Relaxed crystal structures

FeSi64 (P-43m), relaxed in r2SCAN:
{"group": "P-43m", "cell": {"a": 10.889}, "sites": [["Fe", "1a", 0, 0, 0], ["Si", "4e", 0.1267, 0.1267, 0.1267], ["Si", "4e", 0.2511, 0.2511, 0.2511], ["Si", "4e", 0.6249, 0.6249, 0.6249], ["Si", "4e", 0.7498, 0.7498, 0.7498], ["Si", "6f", 0.2505, 0, 0], ["Si", "6g", 0.25, 0.5, 0.5], ["Si", "12h", 0.2496, 0.5, 0], ["Si", "12i", 0.1252, 0.1252, 0.6255], ["Si", "12i", 0.3752, 0.3752, 0.1245]]}

FeSi2 (Cmce), relaxed in r2SCAN:
{"group": "Cmce", "cell": {"a": 9.814, "b": 7.705, "c": 7.755}, "sites": [["Fe", "8d", 0.2169, 0, 0], ["Fe", "8f", 0.5, 0.3068, 0.1879], ["Si", "16g", 0.1282, 0.2735, 0.0494], ["Si", "16g", 0.3733, 0.0444, 0.227]]}

W17FeSi36 (P4/mmm), relaxed in r2SCAN:
{"group": "P4/mmm", "cell": {"a": 9.622, "c": 7.791}, "sites": [["Fe", "1a", 0, 0, 0], ["W", "4l", 0.3346, 0, 0], ["W", "4j", 0.3331, 0.3331, 0], ["W", "1d", 0.5, 0.5, 0.5], ["W", "4o", 0.1667, 0.5, 0.5], ["W", "4k", 0.1656, 0.1656, 0.5], ["Si", "2g", 0, 0, 0.3345], ["Si", "8s", 0.3338, 0, 0.3341], ["Si", "8r", 0.3326, 0.3326, 0.3345], ["Si", "2h", 0.5, 0.5, 0.1645], ["Si", "8t", 0.1676, 0.5, 0.1657], ["Si", "8r", 0.1642, 0.1642, 0.1621]]}

Mo17FeSi36 (P4/mmm), relaxed in r2SCAN:
{"group": "P4/mmm", "cell": {"a": 9.592, "c": 7.802}, "sites": [["Fe", "1a", 0, 0, 0], ["Mo", "4l", 0.3346, 0, 0], ["Mo", "4j", 0.3329, 0.3329, 0], ["Mo", "1d", 0.5, 0.5, 0.5], ["Mo", "4o", 0.1666, 0.5, 0.5], ["Mo", "4k", 0.1656, 0.1656, 0.5], ["Si", "2g", 0, 0, 0.3354], ["Si", "8s", 0.3337, 0, 0.3345], ["Si", "8r", 0.3327, 0.3327, 0.3352], ["Si", "2h", 0.5, 0.5, 0.164], ["Si", "8t", 0.1674, 0.5, 0.1652], ["Si", "8r", 0.1642, 0.1642, 0.1619]]}

FeCo7Si16 (Fm-3m), relaxed in r2SCAN:
{"group": "Fm-3m", "cell": {"a": 10.638}, "sites": [["Fe", "4a", 0, 0, 0], ["Co", "4b", 0.5, 0.5, 0.5], ["Co", "24d", 0, 0.25, 0.25], ["Si", "32f", 0.1247, 0.1247, 0.1247], ["Si", "32f", 0.375, 0.375, 0.375]]}

Cr17FeSi36 (P4/mmm), relaxed in r2SCAN:
{"group": "P4/mmm", "cell": {"a": 9.171, "c": 7.457}, "sites": [["Fe", "1a", 0, 0, 0], ["Cr", "4l", 0.3343, 0, 0], ["Cr", "4j", 0.3331, 0.3331, 0], ["Cr", "1d", 0.5, 0.5, 0.5], ["Cr", "4o", 0.1666, 0.5, 0.5], ["Cr", "4k", 0.1657, 0.1657, 0.5], ["Si", "2g", 0, 0, 0.3389], ["Si", "8s", 0.3335, 0, 0.3367], ["Si", "8r", 0.3334, 0.3334, 0.3374], ["Si", "2h", 0.5, 0.5, 0.1626], ["Si", "8t", 0.1668, 0.5, 0.1632], ["Si", "8r", 0.1672, 0.1672, 0.1623]]}

Cr12FeSi26 (I4/m), relaxed in r2SCAN:
{"group": "I4/m", "cell": {"a": 11.025, "c": 7.455}, "sites": [["Fe", "2a", 0, 0, 0], ["Cr", "8h", 0.1544, 0.2317, 0], ["Cr", "8h", 0.3844, 0.0768, 0], ["Cr", "8h", 0.3086, 0.4616, 0], ["Si", "4e", 0, 0, 0.339], ["Si", "16i", 0.1537, 0.2307, 0.3364], ["Si", "16i", 0.3846, 0.0768, 0.3372], ["Si", "16i", 0.3073, 0.4615, 0.3379]]}

Cr11FeSi24 (C222), relaxed in r2SCAN:
{"group": "C222", "cell": {"a": 8.714, "b": 15.149, "c": 6.324}, "sites": [["Fe", "2a", 0, 0, 0], ["Cr", "2b", 0, 0.5, 0], ["Cr", "4k", 0.25, 0.25, 0.0009], ["Cr", "8l", 0.1238, 0.1262, 0.3351], ["Cr", "8l", 0.6255, 0.1244, 0.3327], ["Si", "4g", 0, 0.1676, 0], ["Si", "4g", 0, 0.3332, 0], ["Si", "8l", 0.2504, 0.0829, 0.0026], ["Si", "8l", 0.1242, 0.2917, 0.3343], ["Si", "8l", 0.1235, 0.9582, 0.3327], ["Si", "8l", 0.6247, 0.2915, 0.3328], ["Si", "8l", 0.626, 0.9584, 0.3341]]}

MoSi2 (P6222), no spin, relaxed in r2SCAN:
{"group": "P6_222", "cell": {"a": 4.584, "c": 6.577}, "sites": [["Mo", "3d", 0.5, 0, 0.5], ["Si", "6j", 0.1639, 0.3278, 0.5]]}

CrSi2 (Cccm), no spin, relaxed in r2SCAN:
{"group": "Cccm", "cell": {"a": 4.324, "b": 7.507, "c": 8.564}, "sites": [["Cr", "4a", 0, 0, 0.25], ["Cr", "4e", 0.25, 0.25, 0], ["Si", "8h", 0, 0.3334, 0.25], ["Si", "8l", 0.2554, 0.58, 0]]}

Mo20FeSi42 (P2), relaxed in r2SCAN:
{"group": "P2", "cell": {"a": 12.132, "b": 6.566, "c": 12.104, "beta": 120.02}, "sites": [["Fe", "1a", 0, 0.0002, 0], ["Mo", "2e", 0.2858, -0.0014, 0.8572], ["Mo", "2e", 0.5711, 0.0016, 0.7142], ["Mo", "2e", 0.8577, -0.0001, 0.5724], ["Mo", "1c", 0.5, 0.3333, 0], ["Mo", "2e", 0.7856, 0.334, 0.8592], ["Mo", "2e", 0.0712, 0.3322, 0.7155], ["Mo", "2e", 0.3566, 0.3343, 0.5707], ["Mo", "1b", 0, 0.6651, 0.5], ["Mo", "2e", 0.2846, 0.6682, 0.3555], ["Mo", "2e", 0.572, 0.6663, 0.215], ["Mo", "2e", 0.8554, 0.6661, 0.0689], ["Si", "2e", 0.1849, 0.0036, 0.2347], ["Si", "2e", 0.4741, -0.0003, 0.095], ["Si", "2e", 0.7603, 0, 0.952], ["Si", "2e", 0.0439, -0.0034, 0.811], ["Si", "2e", 0.3312, 0.0001, 0.6658], ["Si", "2e", 0.6178, 0.0013, 0.5244], ["Si", "2e", 0.9031, -0.001, 0.3801], ["Si", "2e", 0.6923, 0.3326, 0.24], ["Si", "2e", 0.9769, 0.3282, 0.0933], ["Si", "2e", 0.2636, 0.3333, 0.9542], ["Si", "2e", 0.5488, 0.3335, 0.8119], ["Si", "2e", 0.8351, 0.3348, 0.67], ["Si", "2e", 0.1207, 0.3325, 0.5258], ["Si", "2e", 0.4066, 0.3346, 0.3833], ["Si", "2e", 0.1909, 0.6657, 0.7361], ["Si", "2e", 0.4763, 0.6681, 0.5932], ["Si", "2e", 0.7629, 0.6668, 0.4516], ["Si", "2e", 0.0471, 0.6652, 0.3063], ["Si", "2e", 0.3341, 0.6667, 0.1656], ["Si", "2e", 0.6187, 0.6666, 0.0214], ["Si", "2e", 0.907, 0.6719, 0.8836]]}

MoSi2 (Cccm), no spin, relaxed in r2SCAN:
{"group": "Cccm", "cell": {"a": 4.531, "b": 7.853, "c": 8.987}, "sites": [["Mo", "4a", 0, 0, 0.25], ["Mo", "4e", 0.25, 0.25, 0], ["Si", "8h", 0, 0.3348, 0.25], ["Si", "8l", 0.2523, 0.5814, 0]]}

Mo19FeSi40 (C222), relaxed in r2SCAN:
{"group": "C222", "cell": {"a": 22.613, "b": 7.852, "c": 8.963}, "sites": [["Fe", "2a", 0, 0, 0], ["Mo", "4e", 0.1996, 0, 0], ["Mo", "4e", 0.4003, 0, 0], ["Mo", "2d", 0, 0, 0.5], ["Mo", "4f", 0.1999, 0, 0.5], ["Mo", "4f", 0.4001, 0, 0.5], ["Mo", "4k", 0.25, 0.25, 0.2501], ["Mo", "8l", 0.0498, 0.2508, 0.2504], ["Mo", "8l", 0.6496, 0.2506, 0.2484], ["Si", "4g", 0, 0.3329, 0], ["Si", "8l", 0.1998, 0.3346, 0.0004], ["Si", "8l", 0.4007, 0.3367, 0.0025], ["Si", "4h", 0, 0.3353, 0.5], ["Si", "8l", 0.1999, 0.3344, 0.5007], ["Si", "8l", 0.4002, 0.3354, 0.5018], ["Si", "8l", 0.0502, 0.5818, 0.2495], ["Si", "8l", 0.2504, 0.5815, 0.2497], ["Si", "8l", 0.4514, 0.5801, 0.2454], ["Si", "8l", 0.6502, 0.5825, 0.2509], ["Si", "8l", 0.8503, 0.581, 0.2501]]}

Mo20FeSi42 (P2), relaxed in r2SCAN:
{"group": "P2", "cell": {"a": 4.583, "b": 6.568, "c": 27.816, "beta": 94.55}, "sites": [["Fe", "1a", 0, 0.002, 0], ["Mo", "2e", 0.5779, 0.0005, 0.142], ["Mo", "2e", 0.1465, 0.0002, 0.2851], ["Mo", "2e", 0.7155, 0, 0.4284], ["Mo", "1c", 0.5, 0.3393, 0], ["Mo", "2e", 0.0766, 0.3343, 0.1418], ["Mo", "2e", 0.6465, 0.3332, 0.2852], ["Mo", "2e", 0.2155, 0.3333, 0.4284], ["Mo", "1b", 0, 0.6667, 0.5], ["Mo", "2e", 0.5689, 0.6667, 0.6432], ["Mo", "2e", 0.1373, 0.6665, 0.7863], ["Mo", "2e", 0.7025, 0.67, 0.9296], ["Si", "2e", 0.0449, -0.0005, 0.0927], ["Si", "2e", 0.6188, -0.0001, 0.237], ["Si", "2e", 0.1881, 0, 0.3802], ["Si", "2e", 0.7571, 0, 0.5235], ["Si", "2e", 0.326, 0, 0.6667], ["Si", "2e", 0.8963, 0.0004, 0.8102], ["Si", "2e", 0.4588, 0.0059, 0.9528], ["Si", "2e", 0.5558, 0.3366, 0.0941], ["Si", "2e", 0.1279, 0.3332, 0.2369], ["Si", "2e", 0.6966, 0.3333, 0.3802], ["Si", "2e", 0.2655, 0.3333, 0.5235], ["Si", "2e", 0.8345, 0.3334, 0.6667], ["Si", "2e", 0.4039, 0.3335, 0.8099], ["Si", "2e", 0.9748, 0.3311, 0.9535], ["Si", "2e", 0.0463, 0.6667, 0.5963], ["Si", "2e", 0.6151, 0.6667, 0.7394], ["Si", "2e", 0.1812, 0.6676, 0.8828], ["Si", "2e", 0.7699, 0.6744, 0.0233], ["Si", "2e", 0.3403, 0.6675, 0.1669], ["Si", "2e", 0.9085, 0.6667, 0.3098], ["Si", "2e", 0.4774, 0.6667, 0.4531]]}

Mo20FeSi42 (P2), relaxed in r2SCAN:
{"group": "P2", "cell": {"a": 4.55, "b": 15.544, "c": 12.032, "beta": 101.07}, "sites": [["Fe", "1a", 0, 0.0008, 0], ["Mo", "2e", 0.6637, -0.0004, 0.3321], ["Mo", "1c", 0.5, 0.142, 0], ["Mo", "2e", 0.1653, 0.1403, 0.3323], ["Mo", "1d", 0.5, 0.282, 0.5], ["Mo", "2e", 0.1671, 0.2824, 0.8332], ["Mo", "1a", 0, 0.4266, 0], ["Mo", "2e", 0.6666, 0.4261, 0.3334], ["Mo", "1d", 0.5, 0.5707, 0.5], ["Mo", "2e", 0.1668, 0.5708, 0.8332], ["Mo", "1c", 0.5, 0.7157, 0], ["Mo", "2e", 0.1658, 0.7154, 0.3332], ["Mo", "1d", 0.5, 0.8585, 0.5], ["Mo", "2e", 0.1778, 0.8593, 0.8354], ["Si", "2e", 0.1129, -0.0015, 0.2175], ["Si", "2e", 0.7828, -0.0007, 0.5554], ["Si", "2e", 0.4585, 0.0015, 0.8893], ["Si", "2e", 0.6044, 0.1416, 0.2206], ["Si", "2e", 0.2726, 0.1407, 0.5548], ["Si", "2e", 0.9444, 0.1392, 0.8906], ["Si", "2e", 0.6139, 0.2826, 0.7237], ["Si", "2e", 0.2778, 0.2829, 0.0571], ["Si", "2e", 0.946, 0.2825, 0.39], ["Si", "2e", 0.1073, 0.4267, 0.2209], ["Si", "2e", 0.7742, 0.4264, 0.5542], ["Si", "2e", 0.441, 0.4267, 0.8875], ["Si", "2e", 0.6118, 0.5708, 0.7234], ["Si", "2e", 0.2783, 0.5712, 0.0565], ["Si", "2e", 0.9448, 0.5705, 0.3897], ["Si", "2e", 0.6117, 0.7151, 0.2208], ["Si", "2e", 0.2803, 0.7146, 0.5544], ["Si", "2e", 0.9475, 0.7154, 0.8878], ["Si", "2e", 0.6174, 0.8581, 0.7247], ["Si", "2e", 0.2701, 0.8611, 0.0541], ["Si", "2e", 0.9422, 0.8582, 0.3906]]}

Mo20FeSi42 (Immm), relaxed in r2SCAN:
{"group": "Immm", "cell": {"a": 9.594, "b": 22.381, "c": 7.806}, "sites": [["Fe", "2a", 0, 0, 0], ["Mo", "4e", 0.3347, 0, 0], ["Mo", "4g", 0, 0.1431, 0], ["Mo", "4g", 0, 0.2857, 0], ["Mo", "4g", 0, 0.4286, 0], ["Mo", "8n", 0.3329, 0.1427, 0], ["Mo", "8n", 0.3334, 0.2858, 0], ["Mo", "8n", 0.3343, 0.4291, 0], ["Si", "4i", 0, 0, 0.3356], ["Si", "8m", 0.3337, 0, 0.3344], ["Si", "8l", 0, 0.143, 0.3344], ["Si", "8l", 0, 0.2859, 0.3357], ["Si", "8l", 0, 0.4283, 0.3347], ["Si", "16o", 0.3326, 0.1426, 0.3351], ["Si", "16o", 0.333, 0.2857, 0.3351], ["Si", "16o", 0.3359, 0.4297, 0.338]]}

Mo20FeSi42 (Immm), relaxed in r2SCAN:
{"group": "Immm", "cell": {"a": 3.201, "b": 22.373, "c": 23.393}, "sites": [["Fe", "2a", 0, 0, 0], ["Mo", "4g", 0, 0.1424, 0], ["Mo", "4g", 0, 0.2852, 0], ["Mo", "4g", 0, 0.4285, 0], ["Mo", "4i", 0, 0, 0.3328], ["Mo", "8l", 0, 0.1429, 0.3331], ["Mo", "8l", 0, 0.286, 0.3335], ["Mo", "8l", 0, 0.4292, 0.3347], ["Si", "4i", 0, 0, 0.1106], ["Si", "4i", 0, 0, 0.2211], ["Si", "4i", 0, 0, 0.4451], ["Si", "8l", 0, 0.1426, 0.111], ["Si", "8l", 0, 0.1427, 0.2211], ["Si", "8l", 0, 0.143, 0.4451], ["Si", "8l", 0, 0.2856, 0.1118], ["Si", "8l", 0, 0.2857, 0.2216], ["Si", "8l", 0, 0.2859, 0.4451], ["Si", "8l", 0, 0.4285, 0.1119], ["Si", "8l", 0, 0.4285, 0.2219], ["Si", "8l", 0, 0.4305, 0.4468]]}
